Relaxed structures: F-43m GaN(111)B on F-43m SiC(111)A

4 cells of GaN(111)B on 4 of SiC(111)A, with [1-10] along [10-1]; the film is strained by −3.2% and −3.2% in the plane and +1.5% along its normal. The learned potential PET-MAD placed the film on the substrate, for up to three pairs of terminations. DFT then relaxed up to 6 Å on each side of the interface, with the rest of the substrate held and the rest of the film rigid, and the same atoms of each slab alone.

The interface (36 C, 36 Ga, 36 N and 36 Si atoms), relaxed in r2SCAN+rVV10:
144
Lattice="6.1523 0 0 3.0762 5.3281 0 0 0 60.48" pbc="T T F"
Si 6.153 1.778 7.807
C 6.152 0.112 8.718
C 4.71 2.61 8.721
C 7.595 2.611 8.719
C 3.075 0.001 8.862
Si 3.076 3.552 9.071
Si 1.622 0.84 9.419
Si 4.528 0.838 9.42
Si 6.153 3.652 9.421
C 3.078 3.552 11.121
C 1.529 0.894 11.295
C 4.625 0.893 11.296
C 6.153 3.541 11.296
Si 3.077 1.789 11.86
Si 6.153 1.775 11.894
Si 4.603 4.433 11.86
Si 7.703 4.432 11.861
C 3.076 1.776 13.755
C 6.152 1.776 13.755
C 4.614 4.44 13.755
C 7.69 4.44 13.755
Si 0 0 14.383
Si 3.076 0 14.383
Si 1.538 2.664 14.383
Si 4.614 2.664 14.383
C 0 0 16.267
C 3.076 0 16.267
C 1.538 2.664 16.267
C 4.614 2.664 16.267
Si 1.538 0.888 16.895
Si 4.614 0.888 16.895
Si 3.076 3.552 16.895
Si 6.152 3.552 16.895
C 1.538 0.888 18.779
C 4.614 0.888 18.779
C 3.076 3.552 18.779
C 6.152 3.552 18.779
Si 3.076 1.776 19.407
Si 6.152 1.776 19.407
Si 4.614 4.44 19.407
Si 7.69 4.44 19.407
C 3.076 1.776 21.29
C 6.152 1.776 21.29
C 4.614 4.44 21.29
C 7.69 4.44 21.29
Si 0 0 21.918
Si 3.076 0 21.918
Si 1.538 2.664 21.918
Si 4.614 2.664 21.918
C 0 0 23.802
C 3.076 0 23.802
C 1.538 2.664 23.802
C 4.614 2.664 23.802
Si 1.538 0.888 24.436
Si 4.614 0.888 24.436
Si 3.076 3.552 24.436
Si 6.152 3.552 24.423
C 1.538 0.888 26.324
C 4.614 0.888 26.325
C 3.076 3.553 26.324
C 6.152 3.552 26.285
Si 3.076 1.776 26.947
Si 6.152 1.79 26.946
Si 4.626 4.434 26.946
Si 7.678 4.433 26.946
C 6.152 1.85 28.814
C 4.678 4.404 28.814
C 7.626 4.404 28.814
C 3.076 1.776 28.856
Ga 6.152 0.001 29.417
Si 4.634 2.676 29.414
Si 7.67 2.676 29.413
Si 6.152 5.305 29.414
N 4.619 2.667 31.229
N 7.685 2.667 31.229
N 6.152 5.323 31.229
N 6.152 0.001 31.386
Ga 3.075 1.777 31.93
Ga 6.152 1.778 31.969
Ga 4.614 4.44 31.969
Ga 7.689 4.44 31.969
N 3.075 1.776 33.867
N 6.152 1.788 33.902
N 4.623 4.435 33.902
N 7.68 4.435 33.902
Ga 1.538 0.889 34.582
Ga 4.613 0.889 34.582
Ga 3.075 3.552 34.582
Ga 6.152 3.552 34.602
N 1.537 0.888 36.522
N 4.613 0.888 36.522
N 3.075 3.552 36.522
N 6.151 3.552 36.522
Ga 3.076 0.001 37.219
Ga 6.152 0.001 37.219
Ga 4.614 2.665 37.219
Ga 7.69 2.665 37.219
N 3.075 0 39.155
N 6.151 0 39.155
N 4.613 2.664 39.155
N 7.69 2.664 39.155
Ga 3.076 1.777 39.852
Ga 6.152 1.777 39.852
Ga 4.614 4.441 39.852
Ga 7.69 4.441 39.852
N 3.075 1.776 41.789
N 6.151 1.776 41.789
N 4.613 4.441 41.789
N 7.689 4.441 41.789
Ga 1.538 0.889 42.486
Ga 4.614 0.889 42.486
Ga 3.076 3.553 42.486
Ga 6.152 3.553 42.486
N 1.537 0.888 44.423
N 4.613 0.888 44.423
N 3.075 3.552 44.423
N 6.151 3.552 44.423
Ga 3.076 0.001 45.12
Ga 6.152 0.001 45.12
Ga 4.614 2.665 45.12
Ga 7.69 2.665 45.12
N 3.075 0 47.056
N 6.151 0 47.056
N 4.613 2.664 47.056
N 7.69 2.664 47.056
Ga 3.076 1.777 47.753
Ga 6.152 1.777 47.753
Ga 4.614 4.441 47.753
Ga 7.69 4.441 47.753
N 3.08 1.782 49.688
N 6.145 1.782 49.688
N 4.612 4.437 49.688
N 7.689 4.443 49.683
Ga 1.537 0.891 50.303
Ga 4.613 0.905 50.41
Ga 3.087 3.548 50.411
Ga 6.14 3.549 50.41
N 1.537 0.894 52.356
N 4.614 0.959 52.351
N 3.139 3.519 52.352
N 6.086 3.518 52.351
Ga 7.689 2.731 52.687
Ga 6.201 5.301 52.688
Ga 9.178 5.302 52.687

The strained slab of F-43m GaN(111)B alone (36 Ga and 36 N atoms), relaxed in r2SCAN+rVV10:
72
Lattice="6.1523 0 0 3.0762 5.3281 0 0 0 35.84" pbc="T T F"
Ga 1.536 0.889 6.698
N 0.091 0.055 7.669
N 2.981 0.054 7.669
N 1.536 2.557 7.668
N 4.612 2.665 7.753
Ga 7.689 4.441 8.037
Ga 3.162 1.828 8.491
Ga 6.063 1.828 8.491
Ga 4.612 4.34 8.491
N 7.689 4.439 10.175
N 3.069 1.772 10.402
N 6.156 1.772 10.402
N 4.613 4.445 10.402
Ga 4.613 0.852 11.021
Ga 3.044 3.568 11.021
Ga 6.181 3.568 11.021
Ga 1.536 0.887 11.059
N 1.536 0.885 12.971
N 4.613 0.885 12.971
N 3.075 3.549 12.971
N 6.151 3.549 12.971
Ga 1.537 2.661 13.669
Ga 4.613 2.661 13.669
Ga 3.075 5.325 13.669
Ga 6.151 5.325 13.669
N 1.536 2.661 15.605
N 4.613 2.661 15.605
N 3.075 5.325 15.605
N 6.151 5.325 15.605
Ga 3.075 1.773 16.302
Ga 6.151 1.773 16.302
Ga 4.613 4.437 16.302
Ga 7.689 4.437 16.302
N 3.075 1.773 18.239
N 6.151 1.773 18.239
N 4.613 4.437 18.239
N 7.689 4.437 18.239
Ga 1.537 0.885 18.936
Ga 4.613 0.885 18.936
Ga 3.075 3.549 18.936
Ga 6.151 3.549 18.936
N 1.536 0.885 20.872
N 4.613 0.885 20.872
N 3.075 3.549 20.872
N 6.151 3.549 20.872
Ga 1.537 2.661 21.57
Ga 4.613 2.661 21.57
Ga 3.075 5.325 21.57
Ga 6.151 5.325 21.57
N 1.536 2.661 23.506
N 4.613 2.661 23.506
N 3.075 5.325 23.506
N 6.151 5.325 23.506
Ga 3.075 1.773 24.203
Ga 6.151 1.773 24.203
Ga 4.613 4.437 24.203
Ga 7.689 4.437 24.203
N 3.079 1.778 26.138
N 6.144 1.779 26.138
N 4.612 4.433 26.138
N 7.688 4.44 26.133
Ga 1.536 0.887 26.753
Ga 4.612 0.902 26.86
Ga 3.087 3.544 26.861
Ga 6.139 3.545 26.86
N 1.537 0.89 28.805
N 4.613 0.955 28.801
N 3.138 3.516 28.802
N 6.085 3.514 28.801
Ga 7.688 2.728 29.137
Ga 6.2 5.298 29.138
Ga 9.177 5.298 29.137

The interface (36 C, 36 Ga, 36 N and 36 Si atoms), relaxed in r2SCAN+rVV10:
144
Lattice="6.1523 0 0 3.0762 5.3281 0 0 0 60.48" pbc="T T F"
C 0.022 0.015 7.454
C 3.051 0.016 7.459
C 1.537 2.641 7.461
Si 1.536 0.891 7.892
Si 4.613 0.68 7.974
Si 2.904 3.654 7.967
Si 6.324 3.655 7.97
C 1.538 0.887 9.873
C 4.614 0.91 9.87
C 3.096 3.541 9.869
C 6.133 3.54 9.87
Si 3.063 1.768 10.476
Si 6.165 1.768 10.476
Si 7.691 4.439 10.48
Si 4.614 4.454 10.476
C 3.076 1.776 12.365
C 6.152 1.776 12.365
C 4.614 4.44 12.365
C 7.69 4.44 12.365
Si 0 0 12.993
Si 3.076 0 12.993
Si 1.538 2.664 12.993
Si 4.614 2.664 12.993
C 0 0 14.877
C 3.076 0 14.877
C 1.538 2.664 14.877
C 4.614 2.664 14.877
Si 1.538 0.888 15.505
Si 4.614 0.888 15.505
Si 3.076 3.552 15.505
Si 6.152 3.552 15.505
C 1.538 0.888 17.388
C 4.614 0.888 17.388
C 3.076 3.552 17.388
C 6.152 3.552 17.388
Si 3.076 1.776 18.016
Si 6.152 1.776 18.016
Si 4.614 4.44 18.016
Si 7.69 4.44 18.016
C 3.076 1.776 19.9
C 6.152 1.776 19.9
C 4.614 4.44 19.9
C 7.69 4.44 19.9
Si 0 0 20.528
Si 3.076 0 20.528
Si 1.538 2.664 20.528
Si 4.614 2.664 20.528
C 0 0 22.412
C 3.076 0 22.412
C 1.538 2.664 22.412
C 4.614 2.664 22.412
Si 1.538 0.888 23.04
Si 4.614 0.888 23.04
Si 3.076 3.552 23.04
Si 6.152 3.552 23.04
C 1.539 0.889 24.927
C 4.613 0.889 24.927
C 3.076 3.551 24.926
C 6.152 3.552 24.913
Si 6.152 1.781 25.55
Si 3.076 1.776 25.558
Si 4.618 4.438 25.55
Si 7.686 4.438 25.55
C 6.152 1.785 27.429
C 4.621 4.436 27.43
C 7.683 4.436 27.429
C 3.076 1.776 27.459
Si 6.152 0.001 28.066
Si 4.621 2.669 28.065
Si 7.683 2.669 28.065
Si 6.152 5.32 28.065
N 4.623 2.67 29.839
N 7.681 2.67 29.839
N 6.152 5.318 29.839
C 0 0 29.868
Ga 6.152 1.75 30.583
Ga 3.076 1.776 30.55
Ga 4.591 4.454 30.583
Ga 7.713 4.454 30.583
N 3.076 1.776 32.48
N 6.152 1.791 32.52
N 4.626 4.433 32.52
N 7.677 4.433 32.52
Ga 1.536 0.887 33.194
Ga 4.615 0.887 33.194
Ga 3.076 3.554 33.194
Ga 6.152 3.552 33.215
N 1.537 0.888 35.136
N 4.614 0.888 35.136
N 3.075 3.552 35.136
N 6.152 3.552 35.136
Ga 3.076 0 35.833
Ga 6.152 0 35.833
Ga 4.614 2.664 35.833
Ga 7.69 2.664 35.833
N 3.075 0 37.77
N 6.152 0 37.77
N 4.614 2.664 37.77
N 7.69 2.664 37.77
Ga 3.076 1.776 38.467
Ga 6.152 1.776 38.467
Ga 4.614 4.441 38.467
Ga 7.69 4.441 38.467
N 3.075 1.776 40.404
N 6.152 1.776 40.404
N 4.614 4.44 40.404
N 7.69 4.44 40.404
Ga 1.538 0.889 41.101
Ga 4.614 0.889 41.101
Ga 3.076 3.552 41.101
Ga 6.152 3.552 41.101
N 1.537 0.888 43.037
N 4.614 0.888 43.037
N 3.075 3.552 43.037
N 6.152 3.552 43.037
Ga 3.076 0 43.734
Ga 6.152 0 43.734
Ga 4.614 2.664 43.734
Ga 7.69 2.664 43.734
N 3.075 0 45.671
N 6.152 0 45.671
N 4.614 2.664 45.671
N 7.69 2.664 45.671
Ga 3.076 1.776 46.368
Ga 6.152 1.776 46.368
Ga 4.614 4.441 46.368
Ga 7.69 4.441 46.368
N 3.028 1.805 48.3
N 6.197 1.805 48.299
N 7.69 4.389 48.301
N 4.614 4.442 48.362
Ga 4.613 0.89 48.783
Ga 1.538 0.879 49.061
Ga 3.086 3.559 49.06
Ga 6.142 3.559 49.06
N 4.612 0.894 50.576
N 1.536 0.841 51.149
N 3.118 3.581 51.148
N 6.108 3.58 51.15
Ga 7.689 2.668 51.44
Ga 3.268 0.116 51.735
Ga 5.958 0.115 51.733
Ga 4.613 2.447 51.734
N 4.612 0.893 53.05

The strained slab of F-43m GaN(111)B alone (36 Ga and 36 N atoms), relaxed in r2SCAN+rVV10:
72
Lattice="6.1523 0 0 3.0762 5.3281 0 0 0 38.4" pbc="T T F"
N 3.074 0.028 7.651
N 1.563 2.644 7.651
N 4.583 2.645 7.652
Ga 3.073 1.772 8.249
Ga 6.149 1.966 8.288
Ga 4.78 4.34 8.289
Ga 7.52 4.339 8.287
N 6.15 1.748 10.233
N 4.59 4.449 10.233
N 7.71 4.449 10.233
N 3.074 1.773 10.267
Ga 1.55 0.892 10.918
Ga 4.598 0.892 10.917
Ga 3.074 3.533 10.917
Ga 6.15 3.549 10.917
N 1.536 0.885 12.861
N 4.612 0.885 12.861
N 3.074 3.549 12.861
N 6.15 3.549 12.861
Ga 1.536 2.661 13.559
Ga 4.612 2.661 13.559
Ga 3.074 5.325 13.559
Ga 6.15 5.325 13.559
N 1.536 2.661 15.495
N 4.612 2.661 15.495
N 3.074 5.325 15.495
N 6.15 5.325 15.495
Ga 3.074 1.773 16.192
Ga 6.15 1.773 16.192
Ga 4.612 4.437 16.192
Ga 7.688 4.437 16.192
N 3.074 1.773 18.129
N 6.15 1.773 18.129
N 4.612 4.437 18.129
N 7.688 4.437 18.129
Ga 1.536 0.885 18.826
Ga 4.612 0.885 18.826
Ga 3.074 3.549 18.826
Ga 6.15 3.549 18.826
N 1.536 0.885 20.762
N 4.612 0.885 20.762
N 3.074 3.549 20.762
N 6.15 3.549 20.762
Ga 1.536 2.661 21.459
Ga 4.612 2.661 21.459
Ga 3.074 5.325 21.459
Ga 6.15 5.325 21.459
N 1.536 2.661 23.396
N 4.612 2.661 23.396
N 3.074 5.325 23.396
N 6.15 5.325 23.396
Ga 3.074 1.773 24.093
Ga 6.15 1.773 24.093
Ga 4.612 4.437 24.093
Ga 7.688 4.437 24.093
N 3.027 1.802 26.025
N 6.196 1.801 26.025
N 7.688 4.385 26.026
N 4.612 4.439 26.087
Ga 4.612 0.887 26.509
Ga 1.536 0.876 26.786
Ga 3.085 3.556 26.786
Ga 6.14 3.556 26.785
N 4.611 0.891 28.301
N 1.535 0.837 28.874
N 3.116 3.577 28.873
N 6.106 3.577 28.875
Ga 7.688 2.664 29.165
Ga 3.267 0.112 29.461
Ga 5.956 0.111 29.458
Ga 4.611 2.443 29.459
N 4.61 0.89 30.776
